Relaxed crystal structures

Fe3Se4 (C2/m), relaxed in r2SCAN:
{"group": "I2/m", "cell": {"a": 7.092, "b": 3.326, "c": 12.135, "beta": 79.8}, "sites": [["Fe", "2a", 0, 0, 0], ["Fe", "4i", 0.9012, 0, 0.2359], ["Se", "4i", 0.377, 0, 0.3732], ["Se", "4i", 0.3483, 0, 0.8846]]}

Fe3Se4 (Fd-3m), relaxed in r2SCAN:
{"group": "Fd-3m", "origin": 2, "cell": {"a": 10.423}, "sites": [["Fe", "8a", 0.125, 0.125, 0.125], ["Fe", "16d", 0.5, 0.5, 0.5], ["Se", "32e", 0.2549, 0.2549, 0.2549]]}

Fe3Te4 (Fd-3m), relaxed in r2SCAN:
{"group": "Fd-3m", "origin": 2, "cell": {"a": 11.21}, "sites": [["Fe", "8a", 0.125, 0.125, 0.125], ["Fe", "16d", 0.5, 0.5, 0.5], ["Te", "32e", 0.2556, 0.2556, 0.2556]]}

Fe3Te4 (C2/c), relaxed in r2SCAN:
{"group": "C2/c", "cell": {"a": 11.563, "b": 7.99, "c": 7.146, "beta": 89.04}, "sites": [["Fe", "4e", 0, 0.1361, 0.25], ["Fe", "8f", 0.2334, 0.128, 0.2392], ["Te", "8f", 0.1226, 0.1292, 0.5796], ["Te", "8f", 0.1271, 0.6143, 0.5847]]}

Fe3Te4 (C2/m), relaxed in r2SCAN:
{"group": "C2/m", "cell": {"a": 13.45, "b": 3.588, "c": 7.74, "beta": 109.83}, "sites": [["Fe", "2a", 0, 0, 0], ["Fe", "4i", 0.2308, 0, 0.117], ["Te", "4i", 0.1172, 0, 0.7639], ["Te", "4i", 0.3785, 0, 0.758]]}
